Relaxed point defects in N3LaCa (I41md)

Each is one defect in a periodic cell, named by the atoms that it adds and removes. Nearby atoms may have rearranged, and its site needn't be the most stable one. Unless it was free, the lattice is the bulk crystal's, which may come from another functional.

One interstitial He atom (Ca10HeLa10N30), relaxed in r2SCAN with the lattice free:
51
Lattice="7.8056 -2.5968 -5.6583 -2.5991 -7.7874 -5.6558 20.8039 10.3977 -11.3367" pbc="T T T"
N 23.439 0.082 -20.437
N 20.826 0.02 -17.619
N 26.024 5.204 -17.575
La 20.787 2.607 -17.339
N 18.214 -2.589 -16.994
N 23.384 2.644 -17.012
Ca 23.3 5.098 -16.899
Ca 18.268 0.002 -16.819
He 24.626 6.33 -15.779
N 15.614 -2.593 -14.776
N 20.801 2.613 -14.804
La 13.001 -2.555 -14.499
La 18.209 2.625 -14.504
La 23.375 7.915 -14.512
N 18.197 5.197 -14.158
Ca 20.824 5.217 -14.008
Ca 15.684 -0.014 -13.947
N 15.594 2.6 -13.532
N 20.806 7.816 -13.526
N 7.805 -7.79 -11.955
N 18.196 2.61 -11.962
N 13.014 -2.589 -11.946
La 13.008 0.01 -11.697
La 18.228 5.199 -11.678
La 7.842 -5.18 -11.65
N 10.308 -5.042 -11.345
N 15.591 0.015 -11.323
Ca 10.402 -2.581 -11.195
Ca 15.598 2.597 -11.167
N 7.769 -2.573 -10.714
N 13.018 2.616 -10.71
N 18.465 7.696 -10.702
N 7.793 -5.175 -9.096
N 12.998 0.013 -9.142
La 10.414 0.022 -8.854
La 5.186 -5.178 -8.829
N 5.214 -2.627 -8.46
N 10.423 2.584 -8.49
N 15.532 7.682 -8.487
Ca 2.62 -7.786 -8.325
Ca 7.791 -2.575 -8.347
Ca 13.002 2.616 -8.316
N 2.598 -5.187 -7.89
N 7.802 0.008 -7.87
N 12.997 5.213 -7.902
La 5.266 -2.577 -6.021
N 7.79 -2.563 -5.672
Ca 7.809 0.02 -5.495
N -0.021 -5.191 -5.045
N 5.209 0.008 -5.043
N 2.579 -0.033 -2.842
